Relaxed structures from a DFT study of these cases:
- N on O's site with added H near the interface of amorphous Al2O3 on amorphous InGaZn4O7
- N on O's site near the interface of amorphous Al2O3 on amorphous InGaZn4O7

They can include metastable forms and reference structures, such as a clean host or a free molecule. Learned potentials proposed many of the starting structures, and made any amorphous part.

A periodic cell (Al52Ga11In11NO154Zn44, charge +3, net moment 2 μB), relaxed in HSE06:
273
Lattice="11 0 0 0 11 0 0 0 25.5228" pbc="T T T"
Zn 3.62 4.359 0.042
Zn 0.573 1.34 0.102
O 5.607 3.966 0.136
Zn 2.38 6.85 0.149
Al 10.664 4.612 0.3
O 8.543 7.654 0.281
Zn 5.089 8.638 0.342
Zn 10.557 7.904 0.407
Ga 6.678 0.493 0.477
In 7.377 5.737 0.476
O 7.015 9.714 0.573
O 3.2 8.782 0.719
Zn 8.642 2.352 1.325
O 3.012 5.604 1.403
O 6.022 7.17 1.4
O 4.013 1.886 1.649
O 10.454 1.613 1.771
O 7.79 4.093 1.98
O 6.924 1.408 2.072
O 10.792 4.551 2.119
O 0.805 7.613 2.109
In 7.721 8.472 2.126
In 5.753 3.201 2.25
Zn 4.456 6.529 2.368
Zn 1.371 5.755 2.516
Zn 2.346 8.873 2.517
Zn 10.712 10.933 2.682
O 9.536 9.429 2.897
Ga 3.103 0.976 2.982
O 1.711 10.706 2.959
Zn 0.367 2.791 3.113
O 4.863 4.851 3.284
O 8.488 6.861 3.273
In 9.018 4.776 3.554
Zn 10.514 7.791 3.558
O 3.799 7.95 3.565
O 6.982 9.671 3.66
O 4.434 0.053 3.83
Zn 6.377 0.661 3.821
O 2.209 2.444 3.763
O 5.612 2.519 4.38
O 2.013 5.473 4.404
Zn 5.246 9.031 4.397
In 3.462 3.86 4.603
Ga 8.708 10.073 4.572
O 10.343 0.192 4.726
O 10.246 3.369 4.667
Zn 5.734 5.71 4.801
O 1.002 8.478 4.833
Zn 2.65 7.335 5.036
Zn 1.167 10.441 4.954
O 7.574 4.968 5.112
O 10.097 6.308 5.109
Ga 8.133 6.963 5.186
O 7.761 0.48 5.417
O 6.313 7.4 5.428
Zn 4.354 0.605 5.701
In 0.444 4.838 5.692
O 8.963 8.615 5.713
Zn 9.476 1.594 5.883
In 6.561 3.295 6.145
O 4.707 4.569 6.098
O 2.476 0.241 6.161
O 5.084 9.816 6.195
In 10.839 8.023 6.517
O 1.787 3.563 6.651
O 3.354 7.734 6.79
Zn 6.667 10.8 6.895
Zn 1.536 1.64 6.984
O 5.472 1.554 7.106
O 8.296 2.604 7.223
Zn 5.431 8.127 7.155
Zn 2.92 9.62 7.336
O 0.737 6.222 7.37
O 10.737 1.335 7.544
O 8.251 6.502 7.484
O 0.939 9.246 7.718
Zn 4.633 5.078 7.95
N 9.112 7.155 8.071
Zn 2.422 6.915 8.233
O 6.344 4.169 8.348
O 6.67 9.604 8.421
Zn 9.816 2.714 8.523
Ga 1.873 3.864 8.489
Zn 4.198 1.269 8.578
O 5.39 6.805 8.597
Zn 0.14 10.722 8.605
Zn 6.93 2.371 8.75
O 2.485 2.171 8.914
Zn 10.65 5.96 8.947
O 3.808 10.386 8.935
O 3.037 5.109 9.104
O 0.147 4.05 9.258
Zn 6.896 5.692 9.311
In 8.084 8.777 9.617
O 9.544 10.233 9.669
O 5.7 1.413 9.961
O 2.639 7.669 10.003
O 8.576 2.223 10.078
Zn 5.607 10.32 10.052
O 1.145 0.011 10.287
Zn 4.734 7.373 10.277
O 10.686 6.917 10.541
O 7.642 6.979 10.462
In 2.812 9.732 10.707
Ga 8.64 0.479 10.772
In 2.098 1.735 11.007
Ga 1.322 7.261 11.234
O 7.321 10.263 11.171
Zn 3.468 5.029 11.34
O 4.744 8.988 11.3
Ga 5.346 2.43 11.443
O 6.533 3.901 11.376
Zn 0.318 4.465 11.385
Zn 10.788 10.01 11.438
O 3.673 3.152 11.497
Ga 8.288 3.465 11.47
O 9.454 4.815 11.733
O 3.469 0.396 11.841
Zn 9.056 6.909 11.801
O 4.9 6.194 11.904
O 0.674 2.724 12.125
O 1.744 5.683 12.114
O 1.257 8.88 12.053
O 9.787 0.505 12.161
O 9.435 8.707 12.567
Zn 6.407 5.373 12.801
O 8.395 2.498 13.032
Zn 4.761 7.907 13
Zn 7.773 9.632 13.024
O 5.625 1.583 13.143
Ga 10.219 1.999 13.203
Al 4.1 0.511 13.454
O 8.02 6.247 13.587
Zn 0.015 8.585 13.699
Zn 9.646 5.262 13.833
O 3.001 7.51 13.857
Al 2.007 6.039 14.07
O 6.402 8.36 14.067
Ga 7.018 2.364 14.241
Zn 1.61 2.656 14.201
Zn 4.313 3.243 14.173
O 2.725 4.391 14.246
O 0.186 6.653 14.162
O 6.171 4.072 14.33
O 4.236 9.946 14.336
O 0.288 1.185 14.376
O 3.223 1.638 14.363
O 10.471 3.671 14.384
O 7.218 10.69 14.583
O 1.241 9.591 14.851
Al 7.587 7.327 14.977
Al 2.857 8.878 14.956
Al 5.812 9.779 15.257
Al 0.377 10.973 15.571
O 7.774 1.874 15.833
O 9.111 7.801 15.797
O 1.74 5.979 15.936
O 9.706 10.405 15.934
Al 8.121 0.168 16.012
O 4.304 5.686 15.994
Al 0.114 6.73 16.014
Al 10.744 3.76 16.117
Al 5.873 4.784 16.082
O 4.623 3.244 16.195
Al 2.918 4.452 16.162
O 6.776 6.387 16.184
O 1.472 3.24 16.256
O 5.349 0.152 16.549
O 10.065 5.399 16.525
O 3.185 8.371 16.594
O 6.451 8.907 16.668
O 7.378 4.159 16.984
Al 9.735 8.959 16.973
O 0.878 0.537 17.069
Al 4.848 1.769 17.142
O 0.329 8.178 17.06
O 9.831 2.875 17.255
Al 3.534 6.495 17.424
Al 1.611 1.983 17.541
Al 7.946 2.538 17.57
Al 8.565 5.326 17.552
O 7.744 0.005 17.747
Al 6.432 7.449 17.774
Al 1.914 8.631 17.837
O 3.28 1.514 17.933
O 3.041 4.739 17.92
Al 6.098 10.24 17.98
O 6.169 2.329 18.235
O 5.049 6.521 18.412
O 7.798 6.589 18.525
O 2.424 7.18 18.623
O 9.483 9.428 18.662
O 2.215 10.026 18.827
O 1.089 2.934 18.922
O 5.95 8.798 19.032
O 8.788 1.895 19.11
Al 10.2 3.057 19.117
O 9.179 4.566 19.1
Al 3.328 0.324 19.247
O 5.09 0.117 19.315
Al 8.947 0.134 19.256
Al 2.501 4.18 19.473
Al 5.732 3.102 19.738
O 3.928 3.108 20.084
O 6.456 4.695 20.058
O 1.135 5.274 20.066
Al 8.183 5.624 20.139
Al 5.194 5.932 20.071
O 0.725 8.4 20.132
Al 10 8.51 20.062
O 10.676 0.236 20.259
Al 2.016 6.944 20.321
O 9.303 7.013 20.449
Al 1.184 10.133 20.412
Al 5.021 8.654 20.537
O 3.571 5.581 20.624
O 7.753 10.786 20.559
O 2.446 0.417 20.784
Al 6.106 0.341 20.858
O 3.296 8.341 20.948
O 10.537 3.004 20.954
O 5.872 2.058 21.151
O 5.849 7.177 21.163
Al 0.581 4.336 21.416
O 5.292 9.978 21.646
Al 10.753 1.399 21.675
O 9.523 9.178 21.655
Al 4.205 2.618 21.825
O 8.393 5.534 21.998
O 2.197 3.749 22.052
O 1.825 6.626 22.117
Al 9.021 7.286 22.177
Al 8.395 10.457 22.235
O 0.948 10.069 22.353
O 9.246 1.087 22.527
Al 3.284 5.346 22.485
Al 2.348 0.31 22.576
Al 2.958 8.083 22.706
O 3.946 1.146 22.786
O 4.689 4.067 22.78
O 6.836 0.312 22.976
O 1.066 1.608 22.961
O 10.806 4.801 22.955
Al 5.954 7.246 23.031
O 7.64 7.899 23.031
O 4.193 6.852 23.139
O 7.566 3.364 23.349
Al 8.978 4.559 23.295
O 10.415 7.483 23.276
Al 10.611 9.3 23.359
Al 5.073 10.557 23.369
Al 7.901 1.646 23.509
O 3.262 9.841 23.471
Al 0.794 6.357 23.614
Al 1.658 3.281 23.773
Al 6.04 4.187 23.894
O 8.953 9.907 23.913
O 2.309 5.115 24.089
O 6.485 5.86 24.088
O 5.769 8.861 24.079
O 1.901 7.887 24.161
Al 7.712 8.836 24.576
O 3.032 2.742 24.761
Al 2.116 9.56 24.976
O 5.074 0.396 25.074
O 0.411 3.196 25.105
O 9.056 4.749 25.078
O 0.294 9.549 25.076
O 8.026 1.477 25.233
O 0.367 6.156 25.404
O 2.198 0.306 25.501
Al 3.64 1.331 25.518

A periodic cell (Al52Ga11In11NO154Zn44, charge +3, net moment 2 μB), relaxed in HSE06:
273
Lattice="11 0 0 0 11 0 0 0 25.5228" pbc="T T T"
Al 3.644 1.337 0.004
Zn 3.622 4.366 0.049
Zn 0.58 1.349 0.098
O 5.613 3.978 0.143
Zn 2.374 6.856 0.165
Al 10.668 4.617 0.309
O 8.545 7.659 0.276
Zn 5.092 8.641 0.339
Zn 10.558 7.91 0.408
Ga 6.682 0.501 0.479
In 7.381 5.743 0.479
O 7.017 9.722 0.567
O 3.206 8.787 0.724
Zn 8.646 2.359 1.328
O 3.013 5.608 1.416
O 6.025 7.178 1.401
O 4.019 1.894 1.657
O 10.463 1.627 1.769
O 7.798 4.103 1.991
O 6.929 1.415 2.072
O 10.796 4.558 2.129
O 0.818 7.62 2.114
In 7.727 8.482 2.116
In 5.763 3.214 2.259
Zn 4.462 6.537 2.373
Zn 1.372 5.76 2.534
Zn 2.36 8.88 2.521
Zn 10.731 10.943 2.665
O 9.546 9.444 2.872
Ga 3.108 0.987 2.991
O 1.723 10.709 2.966
Zn 0.369 2.798 3.124
O 4.875 4.869 3.298
O 8.493 6.869 3.26
In 9.021 4.783 3.57
Zn 10.527 7.815 3.562
O 3.807 7.956 3.579
O 6.986 9.678 3.65
O 4.442 0.073 3.843
Zn 6.379 0.684 3.83
O 2.216 2.455 3.772
O 5.65 2.547 4.38
O 2.004 5.478 4.426
Zn 5.26 9.035 4.399
Ga 8.718 10.102 4.54
In 3.466 3.877 4.608
O 10.349 0.216 4.703
O 10.248 3.375 4.68
Zn 5.753 5.718 4.823
O 0.996 8.473 4.855
Zn 2.652 7.342 5.049
Zn 1.155 10.433 4.957
O 10.096 6.316 5.109
O 7.599 5.003 5.155
Ga 8.15 7.001 5.158
O 7.766 0.489 5.407
O 6.342 7.406 5.46
Zn 4.342 0.581 5.72
In 0.435 4.839 5.72
O 8.989 8.645 5.666
Zn 9.478 1.6 5.881
O 4.709 4.58 6.102
O 2.466 0.213 6.173
In 6.565 3.305 6.17
O 5.093 9.804 6.194
In 10.811 7.999 6.535
O 1.783 3.553 6.665
O 3.351 7.715 6.811
Zn 6.676 10.802 6.886
Zn 1.538 1.624 6.99
O 5.473 1.54 7.095
O 8.301 2.588 7.237
Zn 5.442 8.137 7.181
O 0.672 6.207 7.414
Zn 2.901 9.596 7.355
O 10.738 1.304 7.538
O 0.922 9.211 7.733
N 8.769 7.13 7.829
Zn 4.639 5.099 7.952
O 8.784 5.924 8.127
Zn 2.373 6.908 8.236
O 6.316 4.14 8.356
O 6.66 9.624 8.424
Zn 9.828 2.669 8.539
Ga 1.915 3.825 8.503
Zn 4.222 1.234 8.577
O 5.439 6.797 8.604
Zn 0.128 10.695 8.611
Zn 6.938 2.356 8.757
O 2.515 2.13 8.907
O 3.805 10.359 8.942
Zn 10.651 5.799 9.019
O 3.041 5.106 9.104
O 0.21 3.94 9.32
Zn 6.901 5.636 9.376
In 8.062 8.739 9.591
O 9.523 10.203 9.663
O 5.709 1.401 9.969
O 2.631 7.648 10.003
O 8.582 2.203 10.086
Zn 5.604 10.307 10.073
Zn 4.749 7.358 10.276
O 1.138 10.989 10.288
O 7.591 6.993 10.519
O 10.632 6.992 10.45
In 2.805 9.704 10.716
Ga 8.627 0.452 10.772
In 2.11 1.707 10.998
Ga 1.27 7.251 11.192
O 7.312 10.24 11.178
Zn 3.449 5.031 11.324
O 4.737 8.968 11.305
Ga 5.352 2.441 11.434
O 6.554 3.91 11.358
Zn 0.348 4.394 11.44
Zn 10.771 9.984 11.433
O 3.672 3.15 11.483
Ga 8.308 3.46 11.469
O 9.485 4.814 11.705
O 3.474 0.375 11.84
Zn 9.055 6.916 11.793
O 4.889 6.176 11.906
O 1.243 8.855 12.047
O 1.713 5.684 12.093
O 9.776 0.485 12.16
O 0.699 2.666 12.162
O 9.439 8.696 12.586
Zn 6.409 5.375 12.797
O 8.4 2.501 13.035
Zn 4.758 7.891 13.002
Zn 7.769 9.614 13.025
O 5.628 1.588 13.135
Ga 10.211 1.966 13.214
Al 4.108 0.506 13.451
O 8.026 6.234 13.586
Zn 0.025 8.58 13.704
Zn 9.653 5.261 13.832
O 3 7.505 13.86
Al 2.002 6.04 14.072
O 6.401 8.346 14.071
Ga 7.017 2.365 14.24
Zn 1.608 2.638 14.2
Zn 4.308 3.246 14.168
O 2.717 4.391 14.237
O 0.187 6.647 14.166
O 6.169 4.072 14.325
O 4.24 9.942 14.338
O 0.269 1.179 14.409
O 3.227 1.634 14.356
O 10.475 3.668 14.376
O 7.218 10.68 14.583
O 1.245 9.588 14.857
Al 7.592 7.315 14.977
Al 2.861 8.874 14.959
Al 5.814 9.77 15.258
Al 0.374 10.958 15.59
O 7.774 1.868 15.829
O 9.114 7.784 15.804
O 1.74 5.977 15.939
O 9.702 10.391 15.944
Al 8.119 0.16 16.012
O 4.304 5.681 15.993
Al 0.111 6.724 16.019
Al 10.743 3.748 16.111
Al 5.873 4.779 16.08
O 4.625 3.239 16.19
Al 2.914 4.45 16.159
O 6.775 6.381 16.185
O 1.473 3.233 16.253
O 10.067 5.387 16.525
O 5.35 0.147 16.55
O 3.189 8.367 16.597
O 6.461 8.905 16.671
O 7.38 4.153 16.981
Al 9.73 8.946 16.981
O 0.878 0.527 17.085
Al 4.848 1.766 17.14
O 0.329 8.173 17.066
O 9.831 2.866 17.254
Al 3.535 6.491 17.424
Al 1.611 1.979 17.543
Al 7.946 2.53 17.569
Al 8.566 5.32 17.552
O 7.745 0.01 17.75
Al 6.435 7.446 17.774
Al 1.917 8.626 17.841
O 3.282 1.512 17.933
O 3.041 4.734 17.918
Al 6.1 10.239 17.982
O 6.168 2.328 18.234
O 5.052 6.517 18.411
O 7.802 6.586 18.524
O 2.428 7.176 18.627
O 9.48 9.425 18.666
O 2.222 10.021 18.831
O 1.09 2.934 18.922
O 5.949 8.796 19.032
O 8.789 1.895 19.115
Al 10.201 3.056 19.117
O 9.182 4.565 19.101
Al 3.331 0.323 19.248
O 5.093 0.116 19.316
Al 8.949 0.134 19.257
Al 2.501 4.178 19.471
Al 5.734 3.103 19.737
O 3.929 3.11 20.086
O 6.459 4.695 20.06
O 1.139 5.273 20.07
Al 8.187 5.623 20.14
Al 5.197 5.932 20.073
O 0.729 8.4 20.134
Al 10.004 8.51 20.065
O 10.679 0.235 20.26
Al 2.021 6.943 20.325
Al 1.188 10.132 20.413
O 9.306 7.013 20.451
Al 5.023 8.656 20.539
O 3.575 5.583 20.627
O 7.755 10.786 20.561
O 2.447 0.42 20.785
Al 6.109 0.343 20.858
O 10.543 3.005 20.956
O 3.299 8.343 20.953
O 5.875 2.06 21.151
O 5.852 7.179 21.163
Al 0.585 4.336 21.42
O 5.295 9.981 21.648
Al 10.758 1.399 21.676
O 9.527 9.179 21.657
Al 4.21 2.621 21.827
O 8.398 5.534 22.001
O 2.201 3.751 22.057
O 1.829 6.628 22.122
Al 9.025 7.286 22.179
Al 8.399 10.46 22.236
O 0.952 10.071 22.355
O 9.25 1.089 22.527
Al 3.288 5.348 22.489
Al 2.352 0.313 22.577
Al 2.962 8.085 22.711
O 3.95 1.149 22.787
O 4.693 4.069 22.784
O 6.839 0.314 22.98
O 1.07 1.609 22.967
O 10.81 4.804 22.959
Al 5.957 7.248 23.03
O 7.643 7.904 23.028
O 4.198 6.853 23.142
Al 8.982 4.561 23.3
O 10.419 7.485 23.279
O 7.569 3.368 23.354
Al 10.615 9.303 23.359
Al 5.076 10.562 23.37
Al 7.905 1.649 23.511
O 3.265 9.844 23.475
Al 0.799 6.359 23.619
Al 1.664 3.286 23.778
Al 6.044 4.192 23.899
O 8.958 9.911 23.914
O 2.314 5.119 24.095
O 6.491 5.864 24.09
O 5.772 8.865 24.078
O 1.907 7.888 24.168
Al 7.714 8.841 24.572
O 3.037 2.746 24.767
Al 2.121 9.564 24.98
O 5.077 0.402 25.077
O 0.417 3.204 25.109
O 9.059 4.751 25.084
O 0.298 9.553 25.078
O 8.032 1.483 25.235
O 0.369 6.161 25.41
O 2.202 0.31 25.509

A periodic cell (Al52Ga11In11NO154Zn44, charge +2, net moment 1 μB), relaxed in HSE06:
273
Lattice="11 0 0 0 11 0 0 0 25.5228" pbc="T T T"
Al 3.619 1.334 0.018
Zn 3.578 4.397 0.026
O 5.583 3.978 0.15
Zn 0.555 1.336 0.152
Al 10.649 4.593 0.319
Zn 2.245 6.945 0.33
O 8.516 7.642 0.265
Zn 5.061 8.612 0.35
Zn 10.512 7.902 0.408
Ga 6.655 0.488 0.483
In 7.353 5.712 0.505
O 6.996 9.711 0.569
O 3.183 8.813 0.758
Zn 8.63 2.335 1.353
O 2.992 5.6 1.423
O 5.999 7.156 1.399
O 3.991 1.877 1.67
O 10.442 1.596 1.806
O 7.772 4.067 2.01
O 6.895 1.416 2.074
O 10.79 4.527 2.133
O 0.839 7.589 2.091
In 7.718 8.464 2.112
In 5.705 3.191 2.271
Zn 4.45 6.5 2.391
Zn 1.365 5.713 2.577
Zn 2.353 8.889 2.593
Zn 10.771 10.919 2.749
O 9.547 9.425 2.854
Ga 3.09 0.955 3.024
O 1.717 10.691 3.014
Zn 0.378 2.769 3.143
O 8.464 6.826 3.213
O 4.864 4.834 3.326
In 9.033 4.753 3.574
Zn 10.529 7.801 3.566
O 3.805 7.922 3.591
O 6.979 9.65 3.64
O 4.469 0.01 3.771
Zn 6.391 0.63 3.796
O 2.219 2.454 3.767
O 2.017 5.455 4.433
Zn 5.225 9.053 4.391
O 5.522 2.475 4.453
Ga 8.708 10.075 4.535
O 10.345 0.169 4.748
O 10.263 3.342 4.695
In 3.459 3.844 4.682
Zn 5.726 5.72 4.848
O 0.984 8.403 4.833
O 10.079 6.245 5.045
O 7.573 4.962 5.125
Ga 8.151 6.965 5.115
Zn 2.642 7.313 5.07
Zn 1.102 10.362 5.223
O 7.757 0.492 5.367
O 6.355 7.398 5.457
Zn 4.45 0.725 5.626
O 8.987 8.589 5.589
In 0.444 4.838 5.73
Zn 9.507 1.607 5.875
O 2.596 0.358 6.09
O 4.72 4.59 6.146
In 6.582 3.307 6.18
O 5.082 9.862 6.179
In 10.82 7.997 6.584
O 1.859 3.591 6.652
O 3.398 7.764 6.787
Zn 6.684 10.843 6.88
Zn 1.596 1.665 6.964
O 5.535 1.575 7.144
O 8.331 2.573 7.223
Zn 5.473 8.177 7.159
O 0.953 9.564 7.325
Zn 3.047 9.692 7.257
O 0.82 6.203 7.378
O 10.798 1.406 7.518
Zn 4.73 5.094 8.019
O 8.881 6.22 7.972
N 9.239 7.527 8.028
Zn 2.537 6.894 8.236
O 6.431 4.168 8.315
O 6.683 9.672 8.407
Zn 9.842 2.727 8.525
Ga 1.941 3.869 8.498
Zn 4.232 1.257 8.577
O 5.521 6.824 8.556
Zn 0.201 10.78 8.581
Zn 6.953 2.361 8.765
O 2.538 2.175 8.923
Zn 10.661 5.882 8.917
O 3.851 10.383 8.924
Zn 7.207 5.792 8.965
O 3.113 5.105 9.138
O 0.228 4.007 9.291
In 8.197 8.788 9.448
O 9.61 10.295 9.648
O 2.437 7.73 9.922
O 5.71 1.419 9.979
O 8.6 2.228 10.08
Zn 5.651 10.318 10.055
O 1.205 10.983 10.262
Zn 5.426 7.329 10.414
O 10.59 6.883 10.513
O 7.499 7.077 10.463
In 2.866 9.655 10.668
Ga 8.667 0.477 10.766
In 2.13 1.711 11.007
Ga 1.226 7.263 11.194
O 7.354 10.267 11.152
Zn 3.478 5.079 11.265
O 4.792 8.927 11.274
O 6.527 3.863 11.426
Zn 0.326 4.439 11.383
Zn 10.829 10.027 11.419
Ga 5.332 2.423 11.458
O 3.668 3.17 11.533
Ga 8.279 3.45 11.476
O 9.449 4.799 11.728
O 3.488 0.345 11.83
Zn 8.976 6.937 11.757
O 4.922 6.173 11.955
O 0.696 2.699 12.141
O 1.73 5.698 12.093
O 1.236 8.862 12.07
O 9.818 0.499 12.156
O 9.418 8.695 12.581
Zn 6.406 5.322 12.834
O 8.392 2.47 13.04
Zn 4.718 7.888 13.006
Zn 7.758 9.626 12.998
O 5.609 1.561 13.162
Ga 10.217 1.989 13.204
Al 4.087 0.492 13.452
O 8.009 6.237 13.581
Zn 0.005 8.581 13.687
Zn 9.657 5.274 13.787
O 2.985 7.505 13.877
Al 1.991 6.034 14.052
O 6.382 8.348 14.07
Ga 7.01 2.334 14.242
Zn 1.594 2.659 14.182
Zn 4.291 3.232 14.153
O 2.709 4.389 14.25
O 0.177 6.646 14.171
O 3.195 1.624 14.342
O 4.218 9.934 14.347
O 0.256 1.198 14.419
O 10.463 3.682 14.376
O 6.163 4.04 14.357
O 7.21 10.672 14.587
O 1.222 9.587 14.869
Al 7.575 7.313 14.968
Al 2.837 8.873 14.969
Al 5.801 9.759 15.25
Al 0.359 10.966 15.589
O 7.76 1.856 15.845
O 9.085 7.79 15.81
O 1.737 5.976 15.943
Al 8.104 0.15 16.02
O 4.296 5.674 16.004
Al 0.109 6.716 16.018
O 9.692 10.394 15.956
Al 10.728 3.752 16.109
Al 5.859 4.768 16.086
O 4.591 3.229 16.195
Al 2.905 4.441 16.16
O 6.768 6.373 16.185
O 1.456 3.234 16.258
O 10.059 5.391 16.54
O 5.333 0.144 16.551
O 3.167 8.363 16.607
O 6.418 8.893 16.675
O 7.362 4.15 16.996
Al 9.718 8.941 16.981
O 0.863 0.527 17.09
Al 4.829 1.759 17.141
O 0.312 8.162 17.073
O 9.816 2.872 17.256
Al 3.511 6.483 17.425
Al 1.595 1.98 17.543
Al 7.932 2.529 17.57
Al 8.551 5.32 17.554
Al 6.414 7.434 17.773
Al 1.896 8.616 17.849
O 7.723 10.981 17.756
O 3.263 1.503 17.938
O 3.021 4.728 17.924
Al 6.072 10.224 17.98
O 6.151 2.317 18.237
O 5.031 6.508 18.415
O 7.78 6.578 18.532
O 2.411 7.169 18.637
O 9.469 9.413 18.671
O 2.199 10.011 18.838
O 1.073 2.929 18.927
O 5.931 8.786 19.04
O 8.776 1.879 19.107
Al 10.185 3.049 19.116
O 9.162 4.556 19.106
O 5.07 0.104 19.32
Al 8.928 0.118 19.258
Al 3.309 0.314 19.251
Al 2.483 4.174 19.479
Al 5.715 3.091 19.741
O 3.913 3.099 20.086
O 6.439 4.683 20.065
O 1.119 5.267 20.082
Al 8.167 5.614 20.146
Al 5.177 5.921 20.075
O 0.712 8.389 20.142
Al 9.987 8.498 20.071
O 10.659 0.223 20.267
Al 2.006 6.937 20.337
Al 1.169 10.121 20.422
O 9.287 7.002 20.458
Al 5.007 8.642 20.548
O 3.556 5.57 20.63
O 7.737 10.777 20.568
O 2.429 0.407 20.79
Al 6.088 0.33 20.859
O 10.52 2.993 20.954
O 3.285 8.329 20.969
O 5.854 2.046 21.153
O 5.838 7.163 21.165
Al 0.564 4.32 21.427
Al 10.736 1.389 21.679
O 9.512 9.168 21.663
O 5.28 9.969 21.655
Al 4.183 2.61 21.829
O 2.187 3.727 22.046
O 8.384 5.52 22.008
O 1.816 6.622 22.134
Al 9.015 7.271 22.189
Al 8.381 10.446 22.243
O 0.935 10.057 22.36
O 9.23 1.077 22.534
Al 3.267 5.329 22.493
Al 2.331 0.3 22.585
Al 2.953 8.061 22.735
O 3.93 1.134 22.785
O 4.676 4.054 22.786
O 6.823 0.299 22.992
O 1.051 1.6 22.957
O 10.79 4.781 22.967
Al 5.945 7.226 23.035
O 7.626 7.896 23.024
O 4.189 6.824 23.141
Al 8.961 4.55 23.314
O 10.416 7.467 23.28
O 7.549 3.351 23.363
Al 10.6 9.286 23.363
Al 5.055 10.551 23.378
Al 7.889 1.634 23.525
O 3.247 9.829 23.483
Al 0.807 6.341 23.645
Al 1.642 3.266 23.78
Al 6.023 4.179 23.909
O 8.941 9.894 23.919
O 2.274 5.086 24.081
O 6.49 5.846 24.092
O 5.749 8.845 24.085
O 1.914 7.858 24.204
Al 7.688 8.828 24.574
O 3.025 2.742 24.769
Al 2.106 9.558 24.992
O 5.052 0.399 25.078
O 0.396 3.179 25.117
O 9.037 4.73 25.099
O 0.283 9.528 25.076
O 8.015 1.467 25.249
O 0.332 6.145 25.418
O 2.175 0.31 25.497
